Relaxed point defects in Se3Ga4Te (P3m1)

Each is one defect in a periodic cell, named by the atoms that it adds and removes. Nearby atoms may have rearranged, and its site needn't be the most stable one. Unless it was free, the lattice is the bulk crystal's, which may come from another functional.

One interstitial Ga atom (Ga65Se48Te16, charge +3), relaxed in r2SCAN+rVV10:
129
Lattice="15.3499 0 0 7.675 13.2934 0 0 0 16.312" pbc="T T T"
Se 1.921 1.096 1.607
Se 5.764 1.087 1.62
Se 9.572 1.084 1.611
Se 13.416 1.105 1.621
Se 3.83 4.433 1.61
Se 7.676 4.42 1.638
Se 11.514 4.439 1.609
Se 15.345 4.441 1.599
Se 5.741 7.73 1.627
Se 9.598 7.731 1.631
Se 13.433 7.741 1.639
Se 17.269 7.741 1.636
Se 11.528 11.047 1.61
Se 7.675 11.054 1.621
Se 15.351 11.063 1.635
Se 19.164 11.052 1.603
Ga 3.845 2.213 2.698
Ga 11.48 2.222 2.699
Ga 15.35 2.226 2.693
Ga 17.261 5.526 2.747
Ga 7.668 8.827 2.71
Ga 9.612 12.163 2.697
Ga 13.432 12.166 2.746
Ga 21.082 12.161 2.69
Ga 7.674 2.201 2.75
Ga 5.751 5.515 2.752
Ga 9.598 5.518 2.76
Ga 13.433 5.525 2.753
Ga 11.514 8.841 2.754
Ga 15.352 8.849 2.754
Ga 19.183 8.851 2.755
Ga 17.269 12.172 2.753
Ga 3.927 2.264 5.126
Ga 11.399 2.272 5.123
Ga 15.363 2.269 5.111
Ga 7.668 8.737 5.14
Ga 21.058 12.149 5.107
Ga 9.649 12.161 5.12
Ga 7.675 2.203 5.182
Ga 5.753 5.517 5.181
Ga 9.598 5.524 5.194
Ga 13.428 5.53 5.185
Ga 17.272 5.538 5.176
Ga 11.512 8.849 5.184
Ga 15.349 8.855 5.182
Ga 19.188 8.857 5.186
Ga 13.44 12.172 5.176
Ga 17.271 12.178 5.184
Te 1.94 1.112 6.445
Te 13.389 1.121 6.387
Te 7.676 11.035 6.403
Te 5.747 1.09 6.547
Te 17.265 7.747 6.55
Te 9.584 1.091 6.562
Te 3.829 4.416 6.558
Te 7.67 4.412 6.553
Te 11.513 4.419 6.572
Te 15.351 4.422 6.556
Te 5.745 7.727 6.557
Te 9.593 7.74 6.561
Te 13.431 7.742 6.553
Te 11.517 11.065 6.551
Te 15.354 11.062 6.552
Te 19.192 11.07 6.562
Ga 15.31 0.001 8.325
Se 3.828 2.211 10.04
Se 7.667 2.213 10.037
Se 11.505 2.213 10.042
Se 5.748 5.539 10.035
Se 9.588 5.54 10.037
Se 13.421 5.544 10.035
Se 17.266 5.542 10.035
Se 7.668 8.867 10.036
Se 11.506 8.855 10.028
Se 15.344 8.862 10.035
Se 19.179 8.855 10.03
Se 13.428 12.186 10.033
Se 17.254 12.185 10.037
Se 15.343 2.201 10.126
Se 9.59 12.18 10.121
Se 21.099 12.185 10.125
Ga 1.959 1.119 11.235
Ga 5.754 1.106 11.167
Ga 9.582 1.107 11.168
Ga 13.376 1.129 11.238
Ga 3.835 4.431 11.166
Ga 7.668 4.43 11.161
Ga 11.504 4.433 11.167
Ga 15.344 4.495 11.175
Ga 5.75 7.749 11.165
Ga 9.589 7.751 11.165
Ga 13.426 7.759 11.162
Ga 17.262 7.755 11.162
Ga 7.672 11.026 11.236
Ga 11.565 11.038 11.184
Ga 19.116 11.036 11.182
Ga 15.34 11.073 11.163
Ga 5.752 1.106 13.608
Ga 9.583 1.107 13.609
Ga 3.836 4.428 13.606
Ga 7.668 4.43 13.601
Ga 11.503 4.43 13.607
Ga 15.344 4.43 13.619
Ga 5.752 7.75 13.605
Ga 9.587 7.752 13.606
Ga 13.423 7.754 13.604
Ga 17.263 7.753 13.602
Ga 11.516 11.067 13.625
Ga 15.342 11.074 13.605
Ga 19.174 11.068 13.625
Ga 1.925 1.106 13.663
Ga 13.41 1.107 13.666
Ga 7.668 11.062 13.664
Se 3.846 2.22 14.74
Se 7.667 2.217 14.717
Se 11.489 2.222 14.741
Se 15.343 2.218 14.737
Se 5.752 5.537 14.716
Se 9.585 5.538 14.715
Se 13.426 5.536 14.716
Se 17.264 5.535 14.715
Se 7.669 8.842 14.743
Se 11.505 8.851 14.729
Se 15.344 8.858 14.714
Se 19.183 8.852 14.724
Se 9.596 12.174 14.743
Se 13.43 12.185 14.725
Se 17.258 12.183 14.721
Se 21.091 12.175 14.743
